Relaxed structures from a DFT study of Si on N's site at the I1 stacking fault on (0001) in InN (P63mc)

They can include metastable forms and reference structures, such as a clean host or a free molecule. Learned potentials proposed many of the starting structures, and made any amorphous part.

A guest at one site (In108N107Si, charge -1), relaxed in r2SCAN:
216
Lattice="10.6427 -6.1446 0 0 12.2892 0 -1.7738 1.0241 25.7689" pbc="T T T"
N 7.093 0.003 2.145
N 7.096 6.147 2.148
N 1.774 9.218 2.148
N 5.322 -3.069 2.15
N 8.869 -3.073 2.156
N 0 0.002 2.152
N 3.55 0.003 2.152
N 1.775 3.074 2.155
N 5.322 3.072 2.152
N 8.869 3.073 2.15
N 0.002 6.148 2.156
N 3.548 6.147 2.152
In 1.775 -1.025 2.836
In 5.325 -1.023 2.842
In 8.866 -1.02 2.834
In 0.001 2.049 2.846
In 3.549 2.05 2.846
In 7.098 2.048 2.842
In 1.775 5.123 2.846
In 5.324 5.123 2.836
In 8.867 5.121 2.84
In 0.001 8.199 2.842
In 3.548 8.198 2.84
In 7.092 8.193 2.842
N 5.327 -1.027 5.005
N 8.861 -1.019 4.995
N -0.004 2.047 5.012
N 3.55 2.047 5.012
N 7.101 2.045 5.005
N 1.773 5.125 5.012
N 5.327 5.125 4.996
N 8.862 5.117 5.003
N -0.001 8.202 5.005
N 3.547 8.201 5.003
N 7.087 8.19 5.005
N 1.773 11.258 4.996
In 5.32 -3.071 5.711
In 8.857 -3.065 5.686
In 3.547 -0.012 5.688
In 7.093 0.001 5.711
In 1.773 3.073 5.7
In 5.332 3.079 5.688
In 8.868 3.073 5.711
In 7.096 6.146 5.71
In -0.012 6.152 5.686
In 3.558 6.152 5.687
In 1.773 9.217 5.71
In -0.001 12.277 5.687
N 8.844 -3.06 7.842
N 3.545 -0.028 7.844
N 5.342 3.085 7.844
N -0.026 6.156 7.842
N 3.569 6.156 7.843
N -0.002 12.261 7.843
N 7.09 0 7.874
N 1.772 3.071 7.872
N 8.867 3.071 7.874
N 7.096 6.145 7.874
N 1.772 9.213 7.874
N 5.319 9.216 7.874
In -0.037 2.027 8.494
In 3.58 2.027 8.496
In 1.772 5.159 8.494
In 5.319 -1.026 8.577
In 8.865 -1.025 8.576
In 7.094 2.048 8.577
In 5.321 5.12 8.576
In 8.867 5.118 8.577
In -0.003 8.192 8.576
In 3.547 8.192 8.577
In 7.092 8.192 8.576
In 1.772 11.262 8.577
N -0.064 2.01 10.635
N 3.605 2.01 10.636
N 1.771 5.187 10.634
N 5.32 -1.027 10.739
N 8.868 -1.028 10.743
N 7.094 2.044 10.738
N 5.317 5.117 10.744
N 8.865 5.117 10.738
N -0.002 8.191 10.738
N 3.545 8.192 10.738
N 7.091 8.189 10.738
N 1.771 11.264 10.744
In 1.77 3.07 11.146
In 8.874 -3.079 11.448
In -0.002 0.005 11.449
In 3.544 0.005 11.449
In 7.091 -0.002 11.447
In 5.311 3.066 11.449
In 8.867 3.069 11.434
In 0.004 6.137 11.448
In 3.538 6.137 11.449
In 7.094 6.143 11.447
In 1.771 9.212 11.447
In 5.318 9.214 11.434
N 8.753 -3.068 13.621
N 3.594 -0.103 13.622
N 7.065 0.013 13.624
Si 1.774 3.069 13.587
N 5.435 3.076 13.621
N 8.868 3.067 13.601
N -0.064 6.233 13.621
N 3.61 6.237 13.621
N 7.122 6.157 13.624
N 1.772 9.181 13.624
N 5.319 9.215 13.601
N -0.052 12.182 13.622
In 8.899 -5.106 14.325
In 7.028 -2.023 14.328
In 5.288 1.039 14.325
In 8.81 1.061 14.328
In 7.159 4.122 14.328
In 1.773 7.128 14.324
In 5.377 7.208 14.327
In -0.009 10.166 14.328
In 3.552 10.168 14.328
In 1.769 0.778 14.397
In -0.213 4.212 14.396
In 3.758 4.215 14.395
N 8.871 -5.122 16.504
N 7.08 -2.045 16.505
N 5.319 1.023 16.504
N 8.856 1.031 16.505
N 7.11 4.099 16.505
N 1.773 7.163 16.504
N 5.333 7.176 16.505
N -0.003 10.222 16.505
N 3.55 10.223 16.505
N 1.773 0.952 16.58
N -0.06 4.127 16.578
N 3.607 4.128 16.579
In 1.774 3.07 17.084
In 8.84 -3.082 17.216
In 3.568 -0.024 17.216
In 7.092 -0.001 17.191
In 5.35 3.062 17.216
In 8.869 3.069 17.205
In 7.098 6.144 17.191
In -0.008 6.17 17.215
In 3.555 6.17 17.215
In 1.774 9.211 17.191
In 5.321 9.214 17.205
In -0.022 12.265 17.217
N 1.775 3.072 19.298
N 5.323 -3.073 19.375
N 8.857 -3.079 19.385
N 3.561 -0.008 19.385
N 7.098 -0.002 19.365
N 5.335 3.065 19.385
N 8.87 3.071 19.375
N 7.095 6.143 19.365
N 0 6.158 19.384
N 3.55 6.158 19.384
N 1.775 9.218 19.365
N -0.011 12.28 19.385
In 1.775 1.034 20.013
In 0.01 4.09 20.014
In 3.539 4.09 20.013
In 7.093 -2.045 20.059
In 5.328 1.02 20.061
In 8.865 1.024 20.058
In 7.1 4.1 20.058
In 1.775 7.174 20.061
In 5.327 7.169 20.058
In 8.864 7.165 20.061
In 0.003 10.235 20.059
In 3.547 10.235 20.058
N 8.869 -5.12 22.229
N 7.096 -2.045 22.227
N 1.775 1.029 22.194
N 5.325 1.024 22.229
N 8.868 1.025 22.227
N 0.004 4.096 22.195
N 3.546 4.096 22.194
N 7.099 4.1 22.226
N 1.775 7.171 22.228
N 5.325 7.17 22.227
N 0.003 10.24 22.227
N 3.548 10.239 22.226
In 5.323 -3.071 22.908
In 8.876 -3.067 22.896
In 0.008 0.005 22.895
In 3.543 0.004 22.893
In 7.096 0.001 22.912
In 1.775 3.074 22.888
In 5.317 3.078 22.893
In 8.87 3.073 22.908
In 0.001 6.139 22.896
In 3.549 6.139 22.895
In 7.098 6.146 22.91
In 1.776 9.216 22.91
N 5.323 -3.07 25.074
N 8.873 -3.069 25.066
N 0.004 0.004 25.066
N 3.546 0.003 25.063
N 7.097 0.002 25.078
N 1.775 3.075 25.06
N 5.321 3.076 25.063
N 8.87 3.073 25.074
N 0.001 6.144 25.066
N 3.549 6.144 25.065
N 7.098 6.147 25.076
N 1.776 9.218 25.076
In 5.319 1.028 25.749
In 3.549 -2.043 25.755
In 7.099 -2.048 25.758
In -1.77 1.028 25.754
In 1.776 1.028 25.754
In 0.003 4.097 25.756
In 3.547 4.097 25.754
In 7.094 4.097 25.755
In -1.769 7.17 25.758
In 1.775 7.168 25.754
In 5.321 7.17 25.753
In 0.001 10.245 25.753

A guest at one site (In108N107Si, charge -1), relaxed in r2SCAN:
216
Lattice="10.6427 -6.1446 0 0 12.2892 0 -1.7738 1.0241 25.7689" pbc="T T T"
N 8.86 -3.068 2.143
N 3.547 -0.006 2.147
N 7.1 -0.004 2.133
N 1.768 3.075 2.147
N 5.325 3.074 2.146
N 8.875 3.077 2.143
N -0.009 6.148 2.143
N 7.102 6.148 2.143
N 3.546 6.151 2.133
N 1.773 9.208 2.143
N 5.32 9.208 2.143
N -0.007 12.285 2.133
In 7.094 -4.097 2.85
In 5.331 -1.031 2.825
In -0.013 2.042 2.823
In 3.547 2.048 2.829
In 7.106 2.042 2.824
In 1.772 5.133 2.824
In 5.321 5.133 2.823
In -0.001 8.192 2.85
In 1.762 11.258 2.823
In 8.867 -1.024 2.85
In 8.869 5.121 2.851
In 3.546 8.192 2.851
N 5.341 -1.039 4.981
N 8.864 -1.024 5.014
N -0.026 2.035 4.98
N 3.545 2.047 4.995
N 7.116 2.035 4.98
N 1.77 5.145 4.98
N 5.32 5.146 4.979
N 8.869 5.121 5.015
N -0.002 8.192 5.012
N 3.545 8.189 5.015
N 7.093 8.192 5.012
N 1.749 11.25 4.98
In 3.545 -0.035 5.628
In 1.741 3.088 5.627
In 5.349 3.089 5.627
In 8.865 -3.073 5.713
In 0.002 0.002 5.717
In 7.088 0.002 5.718
In 8.868 3.072 5.714
In -0.004 6.144 5.713
In 3.545 6.138 5.717
In 7.094 6.145 5.713
In 1.771 9.214 5.713
In 5.319 9.214 5.713
N 3.544 -0.061 7.764
N 1.718 3.101 7.763
N 5.371 3.101 7.763
N 8.861 -3.067 7.875
N 0.017 0.01 7.887
N 7.072 0.01 7.887
N 8.871 3.078 7.876
N -0.012 6.143 7.876
N 3.545 6.12 7.887
N 7.101 6.144 7.875
N 1.774 9.207 7.875
N 5.314 9.208 7.876
In 3.544 2.048 8.31
In 1.794 -1.027 8.583
In 5.294 -1.026 8.583
In 8.851 -1.017 8.575
In 0.007 2.067 8.583
In 7.081 2.068 8.583
In 1.758 5.099 8.583
In 5.331 5.099 8.583
In 8.88 5.127 8.575
In -0.003 8.191 8.57
In 3.544 8.174 8.575
In 7.092 8.191 8.57
N 8.828 -1.003 10.743
N 8.906 5.142 10.743
N 3.546 8.146 10.743
N -0.001 8.189 10.733
N 7.092 8.193 10.732
N 5.353 -1.131 10.751
Si 3.547 2.047 10.758
N -0.114 2.07 10.751
N 7.206 2.07 10.751
N 1.697 5.201 10.751
N 5.396 5.205 10.751
N 1.736 11.155 10.751
In 0.041 0.024 11.43
In 7.049 0.025 11.431
In 3.546 6.092 11.431
In 8.799 -3.034 11.452
In 8.935 3.11 11.451
In -0.069 6.18 11.451
In 7.161 6.182 11.451
In 1.772 9.137 11.452
In 5.318 9.139 11.451
In 3.543 -0.246 11.558
In 1.559 3.191 11.557
In 5.532 3.193 11.556
N 8.845 -3.053 13.635
N 0.015 0.008 13.618
N 7.082 0.008 13.618
N 8.895 3.092 13.635
N 3.548 6.128 13.618
N -0.029 6.156 13.635
N 7.125 6.157 13.635
N 1.779 9.185 13.635
N 5.317 9.186 13.635
N 3.548 -0.078 13.743
N 1.707 3.111 13.742
N 5.389 3.111 13.743
In 8.892 -5.1 14.321
In 7.067 -2.039 14.321
In 1.785 1.03 14.32
In 5.311 1.03 14.319
In 8.847 1.044 14.321
In 3.548 4.084 14.32
In 1.768 7.138 14.321
In 5.329 7.139 14.321
In 0.03 10.25 14.321
In -0.059 4.131 14.384
In 7.156 4.131 14.384
In 3.548 10.171 14.385
N 8.878 -5.113 16.496
N 7.087 -2.045 16.496
N 1.775 1.025 16.501
N 5.322 1.024 16.501
N 8.863 1.031 16.496
N -0.021 4.109 16.545
N 3.549 4.096 16.501
N 7.119 4.11 16.545
N 1.772 7.159 16.496
N 5.325 7.159 16.496
N 0.012 10.244 16.496
N 3.549 10.215 16.546
In 8.855 -3.071 17.197
In 0.006 0.003 17.183
In 3.549 -0.005 17.17
In 7.092 0.003 17.183
In 1.771 3.075 17.171
In 5.327 3.075 17.169
In 8.887 3.074 17.196
In 3.549 6.139 17.183
In -0.008 6.158 17.197
In 7.106 6.158 17.197
In 1.768 9.202 17.197
In 5.33 9.203 17.196
N 3.549 0 19.347
N 1.774 3.074 19.348
N 5.324 3.074 19.346
N 5.327 -3.076 19.363
N 8.865 -3.073 19.364
N 0.001 0.001 19.355
N 7.097 0 19.355
N 8.876 3.072 19.363
N 3.549 6.146 19.355
N 0 6.15 19.364
N 7.099 6.151 19.364
N 1.771 9.213 19.365
In 8.874 -5.119 20.047
In 3.549 -2.047 20.03
In 7.095 -2.045 20.045
In 1.778 1.026 20.032
In 5.32 1.026 20.03
In 8.868 1.025 20.045
In 0.002 4.097 20.033
In 3.549 4.094 20.032
In 7.096 4.096 20.03
In 1.776 7.166 20.047
In 5.321 7.167 20.045
In 0.003 10.244 20.045
N 8.872 -5.119 22.214
N 3.549 -2.047 22.2
N 7.095 -2.047 22.211
N 1.775 1.025 22.203
N 5.321 1.025 22.201
N 8.869 1.025 22.211
N 0.001 4.097 22.204
N 3.548 4.096 22.203
N 7.096 4.096 22.2
N 1.775 7.167 22.214
N 5.321 7.168 22.211
N 0.001 10.243 22.211
In 5.32 -3.071 22.892
In 8.87 -3.069 22.895
In 0.004 0.002 22.896
In 3.548 0 22.889
In 7.094 0.002 22.891
In 1.775 3.073 22.891
In 5.323 3.074 22.889
In 8.869 3.075 22.892
In -0.001 6.144 22.895
In 3.549 6.142 22.896
In 7.096 6.143 22.89
In 1.776 9.219 22.89
N 5.321 -3.072 25.057
N 8.867 -3.07 25.061
N 0.001 -0.002 25.062
N 3.547 -0.002 25.057
N 7.096 0 25.054
N 1.774 3.072 25.06
N 5.323 3.074 25.057
N 8.869 3.073 25.057
N -0.002 6.145 25.061
N 3.55 6.145 25.062
N 7.094 6.143 25.054
N 1.774 9.219 25.054
In 7.091 -2.045 25.749
In 1.775 1.023 25.749
In 5.323 1.023 25.741
In 8.865 1.026 25.749
In 3.549 4.096 25.749
In 7.098 4.099 25.75
In 1.774 7.172 25.742
In 5.325 7.17 25.749
In 8.866 7.167 25.742
In 0.001 10.237 25.749
In 3.547 10.238 25.75
In -0.001 4.097 25.75

A guest at one site (In108N107Si, charge -1), relaxed in r2SCAN:
216
Lattice="10.6427 -6.1446 0 0 12.2892 0 -1.7738 1.0241 25.7689" pbc="T T T"
In 8.87 -3.073 0.005
In 8.868 3.072 0.005
In 0.001 6.144 0.001
In 3.547 6.145 0.005
In 7.096 6.144 0.001
N 5.322 -3.07 2.156
N 8.869 -3.073 2.169
N 3.548 -0.001 2.153
N 7.093 -0.002 2.156
N 1.776 3.072 2.16
N 5.319 3.071 2.156
N 8.869 3.072 2.169
N 0.001 6.144 2.166
N 3.547 6.144 2.169
N 7.096 6.144 2.166
N 1.774 9.219 2.156
N 0.001 12.287 2.16
In 7.093 -4.096 2.847
In 1.776 -1.024 2.846
In 5.321 -1.024 2.847
In 8.867 -1.023 2.847
In 0.002 2.047 2.846
In 3.549 2.046 2.846
In 7.093 2.046 2.842
In 5.322 5.117 2.847
In 0.003 8.194 2.847
In 3.548 8.196 2.842
In 1.774 5.119 2.852
In 8.87 5.121 2.852
N 7.095 -4.097 5.01
N 5.325 -1.026 5.014
N 8.869 -1.023 5.01
N -0.001 2.049 5.013
N 3.55 2.048 5.013
N 7.095 2.047 5.007
N 1.774 5.124 5.018
N 5.321 5.119 5.01
N 8.866 5.119 5.018
N 0.001 8.193 5.01
N 3.549 8.194 5.007
N 1.775 11.263 5.013
In 8.865 -3.07 5.701
In 3.55 -0.002 5.699
In 7.099 0.002 5.703
In 1.775 3.074 5.699
In 5.326 3.074 5.702
In 8.868 3.067 5.702
In -0.004 6.147 5.704
In 3.552 6.148 5.702
In 7.091 6.146 5.704
In 1.775 9.212 5.702
In 5.322 9.213 5.704
In -0.001 12.288 5.699
N 8.861 -3.068 7.863
N 3.554 -0.004 7.863
N 7.105 0.003 7.865
N 1.774 3.079 7.863
N 5.33 3.077 7.864
N 8.867 3.061 7.864
N 7.085 6.148 7.865
N -0.008 6.152 7.865
N 3.556 6.152 7.864
N 1.774 9.207 7.864
N 5.324 9.206 7.865
N -0.006 12.285 7.863
In 5.337 -1.033 8.542
In -0.006 2.052 8.54
In 3.554 2.051 8.541
In 1.774 5.138 8.54
In 8.854 5.111 8.54
In 1.774 11.258 8.541
In 7.097 -4.099 8.575
In 8.872 -1.025 8.575
In 7.094 2.046 8.576
In 5.319 5.12 8.575
In -0.001 8.195 8.575
In 3.549 8.195 8.576
N 5.357 -1.044 10.694
N 8.88 -1.029 10.74
N 7.087 2.041 10.74
N -0.004 2.05 10.697
N 3.552 2.05 10.698
N 5.312 5.116 10.74
N 8.835 5.1 10.692
N 1.775 5.161 10.692
N -0.001 8.204 10.74
N 3.55 8.204 10.74
N 7.104 8.186 10.74
N 1.774 11.26 10.698
In 3.577 -0.017 11.345
In 1.774 3.106 11.344
In -0.029 12.272 11.344
In 5.332 -3.072 11.441
In 8.881 -3.079 11.447
In 7.101 -0.009 11.441
In 5.311 3.065 11.447
In 8.86 3.072 11.441
In 7.091 6.135 11.44
In 0.006 6.153 11.44
In 3.543 6.153 11.441
In 1.774 9.23 11.447
N 3.6 -0.03 13.486
N 1.774 3.133 13.485
N -0.052 12.258 13.485
N 5.334 -3.071 13.609
N 8.889 -3.084 13.622
N 7.101 -0.012 13.609
N 5.302 3.06 13.622
N 8.857 3.073 13.609
N 7.091 6.133 13.609
N 0.008 6.154 13.609
N 3.54 6.154 13.609
N 1.774 9.239 13.622
In 1.774 1.024 14.037
In 7.113 -2.059 14.322
In 3.56 -2.028 14.318
In 5.311 1.003 14.318
In 8.87 1.024 14.305
In 0.024 4.096 14.317
In 3.524 4.097 14.317
In 7.078 4.086 14.322
In 8.881 7.147 14.318
In 1.774 7.189 14.322
In 5.322 7.169 14.305
In -0.012 10.261 14.318
N 7.132 -2.07 16.493
Si 1.773 1.023 16.476
N 5.434 1.004 16.486
N 8.87 1.022 16.467
N 7.059 4.075 16.493
N -0.037 4.2 16.486
N 3.588 4.203 16.485
N 8.756 7.149 16.486
N 1.774 7.211 16.493
N 5.321 7.17 16.467
N -0.073 10.152 16.486
N 3.619 10.156 16.486
In 8.913 -3.099 17.175
In 7.163 -0.034 17.189
In 5.279 3.047 17.175
In 8.808 3.03 17.188
In 7.028 6.112 17.188
In -0.003 6.217 17.188
In 3.553 6.219 17.189
In 5.383 9.177 17.188
In 1.774 9.267 17.176
In 3.759 -0.12 17.279
In 1.777 3.315 17.278
In -0.21 12.167 17.277
N 8.874 -3.076 19.358
N 7.111 -0.007 19.366
N 5.317 3.069 19.359
N 8.856 3.061 19.366
N 7.08 6.138 19.366
N -0.002 6.16 19.366
N 3.55 6.16 19.366
N 1.774 9.222 19.359
N 5.335 9.206 19.366
N 3.608 -0.035 19.456
N 1.774 3.141 19.455
N -0.06 12.254 19.456
In 7.101 -2.052 20.05
In 1.774 1.023 19.957
In 7.091 4.093 20.049
In 1.774 7.174 20.049
In 5.354 1.033 20.081
In 8.87 1.023 20.066
In -0.024 4.118 20.081
In 3.572 4.119 20.081
In 5.322 7.168 20.066
In 8.837 7.177 20.081
In -0.008 10.208 20.081
In 3.556 10.208 20.081
N 8.855 -5.114 22.249
N 7.095 -2.049 22.224
N 1.774 1.024 22.168
N 5.336 1.031 22.249
N 8.869 1.023 22.235
N -0.013 4.104 22.249
N 3.561 4.104 22.249
N 7.096 4.096 22.224
N 1.774 7.167 22.224
N 5.322 7.168 22.235
N -0.001 10.225 22.249
N 3.549 10.225 22.249
In 5.328 -3.074 22.92
In 8.863 -3.069 22.926
In 0.008 0.004 22.877
In 3.54 0.004 22.876
In 7.1 -0.006 22.92
In 1.774 3.062 22.877
In 5.328 3.076 22.925
In 8.863 3.07 22.92
In 0.003 6.15 22.92
In 7.091 6.139 22.92
In 3.546 6.15 22.92
In 1.774 9.209 22.925
N 5.325 -3.073 25.088
N 8.868 -3.072 25.093
N 0.002 0.001 25.058
N 3.545 0.001 25.057
N 7.098 -0.003 25.088
N 1.773 3.069 25.058
N 5.323 3.073 25.092
N 8.866 3.071 25.088
N 0.002 6.147 25.088
N 3.547 6.147 25.088
N 7.094 6.142 25.088
N 1.774 9.214 25.091
In 3.549 -2.042 25.755
In 1.774 1.023 25.75
In 5.316 1.019 25.755
In 0.006 4.094 25.758
In 3.542 4.093 25.755
In -0.001 10.247 25.755
In -1.769 13.309 25.758

A guest at one site (In108N107Si, charge -1), relaxed in r2SCAN:
216
Lattice="10.6427 -6.1446 0 0 12.2892 0 -1.7738 1.0241 25.7689" pbc="T T T"
N 8.843 -3.059 2.116
N 3.548 -0.028 2.117
N 1.774 3.072 2.134
N 5.346 3.085 2.117
N -0.024 6.16 2.116
N 3.571 6.16 2.117
N -0.002 12.261 2.117
N 5.321 -3.072 2.152
N 7.096 0 2.152
N 8.869 3.072 2.152
N 7.094 6.144 2.151
N 1.774 9.218 2.152
In -0.033 2.03 2.759
In 3.58 2.03 2.76
In 1.774 5.158 2.759
In 1.773 -1.02 2.855
In 5.323 -1.025 2.853
In 8.872 -1.026 2.854
In 7.097 2.047 2.853
In 5.318 5.119 2.855
In 8.866 5.12 2.853
In 0 8.195 2.853
In 3.547 8.195 2.853
In 7.093 8.192 2.853
N -0.056 2.016 4.894
N 3.603 2.017 4.896
N 1.774 5.186 4.894
N 1.774 -1.004 5.024
N 5.33 -1.023 5.016
N 8.886 -1.034 5.024
N 7.099 2.04 5.015
N 5.304 5.111 5.024
N 8.86 5.121 5.015
N 0.005 8.201 5.015
N 3.543 8.201 5.015
N 7.091 8.185 5.015
In 1.773 3.073 5.423
In 5.321 -3.072 5.707
In 8.88 -3.091 5.72
In -0.011 0.019 5.72
In 3.558 0.02 5.72
In 7.109 -0.008 5.72
In 5.31 3.054 5.72
In 8.869 3.073 5.707
In 0.022 6.144 5.719
In 3.526 6.145 5.719
In 7.081 6.137 5.72
In 1.774 9.234 5.72
N 5.321 -3.07 7.868
N 8.756 -3.09 7.887
N 3.618 -0.085 7.888
N 7.131 -0.021 7.892
Si 1.773 3.071 7.865
N 5.435 3.055 7.887
N 8.87 3.071 7.868
N 7.06 6.124 7.892
N -0.038 6.248 7.887
N 3.589 6.252 7.887
N 1.774 9.259 7.892
N -0.072 12.201 7.887
In 5.382 -1.063 8.589
In 1.774 -0.975 8.578
In 8.912 -1.049 8.578
In 7.163 2.016 8.59
In 5.28 5.097 8.578
In 8.808 5.079 8.589
In 7.029 8.161 8.589
In -0.003 8.265 8.589
In 3.553 8.268 8.59
In -0.208 1.928 8.674
In 3.758 1.931 8.676
In 1.777 5.361 8.674
N 1.774 -1.016 10.761
N 5.335 -1.034 10.766
N 8.876 -1.028 10.76
N 7.111 2.041 10.767
N 5.315 5.117 10.761
N 8.856 5.11 10.766
N 1.775 5.188 10.849
N -0.001 8.209 10.766
N 3.55 8.209 10.767
N 7.08 8.186 10.766
N -0.059 2.014 10.85
N 3.608 2.014 10.85
In 1.774 3.072 11.363
In 5.322 -3.072 11.47
In 8.839 -3.066 11.484
In 3.557 -0.029 11.484
In 7.102 -0.004 11.452
In 5.352 3.079 11.485
In 8.87 3.072 11.47
In 7.089 6.141 11.452
In -0.02 6.167 11.484
In 3.569 6.167 11.484
In 1.774 9.224 11.452
In -0.01 12.26 11.484
N 5.322 -3.073 13.647
N 7.092 0.002 13.633
N 1.774 3.072 13.582
N 8.869 3.072 13.647
N 7.099 6.147 13.633
N 1.774 9.212 13.633
N 8.856 -3.065 13.659
N 3.548 -0.016 13.658
N 5.335 3.08 13.659
N -0.013 6.152 13.658
N 3.561 6.152 13.658
N 0 12.273 13.659
In 8.872 -5.119 14.325
In 7.088 -2.039 14.34
In 1.774 1.036 14.307
In 5.319 1.025 14.325
In 8.858 1.025 14.339
In 0.01 4.09 14.308
In 3.537 4.09 14.307
In 7.103 4.105 14.339
In 1.774 7.165 14.325
In 5.333 7.17 14.339
In 0.004 10.23 14.34
In 3.543 10.229 14.339
N 8.87 -5.12 16.495
N 7.093 -2.045 16.506
N 1.773 1.028 16.483
N 5.321 1.024 16.495
N 8.865 1.024 16.506
N 0.003 4.094 16.484
N 3.544 4.094 16.483
N 7.098 4.1 16.505
N 1.773 7.167 16.495
N 5.325 7.169 16.506
N 0.001 10.236 16.507
N 3.546 10.236 16.505
In 5.322 -3.072 17.187
In 8.872 -3.07 17.174
In 0.003 0.002 17.173
In 3.543 0.001 17.171
In 7.091 0.002 17.188
In 1.773 3.072 17.176
In 5.318 3.075 17.171
In 8.869 3.071 17.187
In 0 6.14 17.174
In 3.547 6.14 17.173
In 7.1 6.147 17.186
In 1.774 9.211 17.186
N 8.87 -3.072 19.344
N 0.001 0.001 19.343
N 3.545 0 19.34
N 1.773 3.072 19.345
N 5.32 3.073 19.34
N 0 6.142 19.344
N 3.547 6.142 19.343
N 5.321 -3.072 19.352
N 7.094 0 19.354
N 8.868 3.071 19.352
N 7.097 6.145 19.351
N 1.774 9.214 19.351
In 8.871 -5.119 20.033
In 7.096 -2.05 20.035
In 3.547 -2.046 20.031
In 1.774 1.024 20.031
In 5.317 1.026 20.027
In 8.871 1.023 20.035
In 0 4.096 20.034
In 3.547 4.095 20.031
In 7.093 4.095 20.031
In 1.773 7.166 20.033
In 5.32 7.167 20.029
In 0 10.242 20.029
N 7.094 -2.05 22.2
N 3.547 -2.048 22.195
N 1.776 1.023 22.198
N 5.318 1.025 22.191
N 8.87 1.026 22.2
N 0 4.096 22.201
N 3.549 4.094 22.198
N 7.094 4.096 22.195
N 1.773 7.17 22.199
N 5.322 7.169 22.192
N 8.867 7.168 22.199
N 0 10.24 22.192
In 8.868 -3.074 22.89
In 3.551 -0.002 22.888
In 7.091 0.002 22.879
In 1.775 3.071 22.888
In 5.324 3.07 22.888
In 8.869 3.077 22.887
In 0 6.146 22.89
In 3.55 6.145 22.881
In 7.091 6.142 22.886
In 1.773 9.221 22.886
In 5.317 9.214 22.887
In 0 12.286 22.881
N 3.555 -0.004 25.05
N 7.088 0.004 25.039
N 5.329 3.067 25.05
N 8.869 3.082 25.049
N 3.554 6.148 25.04
N 7.087 6.14 25.049
N 1.773 9.226 25.049
N 5.313 9.212 25.049
N 0 12.282 25.04
N 8.864 -3.075 25.055
N 1.779 3.069 25.054
N 0 6.15 25.056
In 7.082 -2.042 25.729
In 1.774 1.01 25.731
In 8.856 1.032 25.729
In 0 4.096 25.736
In 3.56 4.103 25.73
In 1.786 7.177 25.73
In 8.868 7.154 25.73
In 3.547 -2.048 25.758
In 5.321 1.024 25.758
In 7.095 4.097 25.758
In 5.321 7.168 25.757
In 0 10.241 25.757
